Relaxed crystal structures

Fe3CoSb4 (P-3m1), relaxed in r2SCAN:
{"group": "P-3m1", "cell": {"a": 4.054, "c": 10.121}, "sites": [["Co", "1a", 0, 0, 0], ["Fe", "2c", 0, 0, 0.2482], ["Fe", "1b", 0, 0, 0.5], ["Sb", "2d", "1/3", "2/3", 0.1166], ["Sb", "2d", "1/3", "2/3", 0.6237]]}

Fe3CoAs4 (P21/m), relaxed in r2SCAN:
{"group": "P2_1/m", "cell": {"a": 10.892, "b": 3.368, "c": 5.983, "beta": 89.64}, "sites": [["Co", "2e", -0.0001, 0.25, 0.2039], ["Fe", "2e", 0.2475, 0.25, 0.301], ["Fe", "2e", 0.5017, 0.25, 0.2023], ["Fe", "2e", 0.7546, 0.25, 0.2944], ["As", "2e", 0.0979, 0.25, 0.5832], ["As", "2e", 0.3498, 0.25, 0.9253], ["As", "2e", 0.604, 0.25, 0.5753], ["As", "2e", 0.8568, 0.25, 0.9189]]}

Mn3Fe4Co (I4/mmm), relaxed in r2SCAN:
{"group": "I4/mmm", "cell": {"a": 5.084, "c": 7.402}, "sites": [["Mn", "2a", 0, 0, 0], ["Mn", "4c", 0, 0.5, 0], ["Fe", "8f", 0.25, 0.25, 0.25], ["Co", "2b", 0, 0, 0.5]]}

CoFe3Te4 (P2/m), relaxed in r2SCAN:
{"group": "P2/m", "cell": {"a": 7.267, "b": 4.228, "c": 5.395, "beta": 90.05}, "sites": [["Co", "1a", 0, 0, 0], ["Fe", "1e", 0.5, 0.5, 0], ["Fe", "1c", 0, 0, 0.5], ["Fe", "1h", 0.5, 0.5, 0.5], ["Te", "2m", 0.3326, 0, 0.2492], ["Te", "2n", 0.8363, 0.5, 0.2443]]}

Fe3CoSb4 (P2/m), relaxed in r2SCAN:
{"group": "P2/m", "cell": {"a": 7.056, "b": 4.051, "c": 5.051, "beta": 90.08}, "sites": [["Co", "1a", 0, 0, 0], ["Fe", "1e", 0.5, 0.5, 0], ["Fe", "1c", 0, 0, 0.5], ["Fe", "1h", 0.5, 0.5, 0.5], ["Sb", "2m", 0.3317, 0, 0.245], ["Sb", "2n", 0.8359, 0.5, 0.2396]]}
